Relaxed crystal structures

Li2AgSb (F-43m), relaxed in HSE06:
{"group": "F-43m", "cell": {"a": 6.615}, "sites": [["Li", "4a", 0, 0, 0], ["Li", "4c", 0.25, 0.25, 0.25], ["Ag", "4b", 0.5, 0.5, 0.5], ["Sb", "4d", 0.75, 0.75, 0.75]]}

AgAlPo2 (I-42d), relaxed in HSE06:
{"group": "I-42d", "cell": {"a": 6.607, "c": 12.478}, "sites": [["Ag", "4a", 0, 0, 0], ["Al", "4b", 0, 0, 0.5], ["Po", "8d", 0.2704, 0.25, 0.125]]}

LuAgPo2 (P3m1), relaxed in HSE06:
{"group": "P3m1", "cell": {"a": 4.525, "c": 7.69}, "sites": [["Lu", "1a", 0, 0, 0], ["Po", "1b", "1/3", "2/3", 0.2395], ["Po", "1c", "2/3", "1/3", 0.7858], ["Ag", "1c", "2/3", "1/3", 0.4172]]}

YAgPo2 (P3m1), relaxed in HSE06:
{"group": "P3m1", "cell": {"a": 4.599, "c": 7.601}, "sites": [["Y", "1a", 0, 0, 0], ["Po", "1b", "1/3", "2/3", 0.2438], ["Po", "1c", "2/3", "1/3", 0.7816], ["Ag", "1c", "2/3", "1/3", 0.4069]]}

AgGaTe2 (P-4m2), relaxed in HSE06:
{"group": "P-4m2", "cell": {"a": 4.336, "c": 6.568}, "sites": [["Ag", "1a", 0, 0, 0], ["Ga", "1c", 0.5, 0.5, 0.5], ["Te", "2g", 0, 0.5, 0.2645]]}

AgGaTe2 (Pmc21), relaxed in HSE06:
{"group": "Pmc2_1", "cell": {"a": 4.323, "b": 7.861, "c": 7.313}, "sites": [["Ag", "2a", 0, 0.3265, 0], ["Ga", "2b", 0.5, 0.8462, -0.0166], ["Te", "2a", 0, 0.3289, 0.379], ["Te", "2b", 0.5, 0.8473, 0.3452]]}

AgInTe2 (Pmc21), relaxed in HSE06:
{"group": "Pmc2_1", "cell": {"a": 4.53, "b": 8.042, "c": 7.541}, "sites": [["Ag", "2a", 0, 0.3232, 0], ["In", "2b", 0.5, 0.8391, -0.0131], ["Te", "2a", 0, 0.3414, 0.3705], ["Te", "2b", 0.5, 0.8351, 0.3603]]}
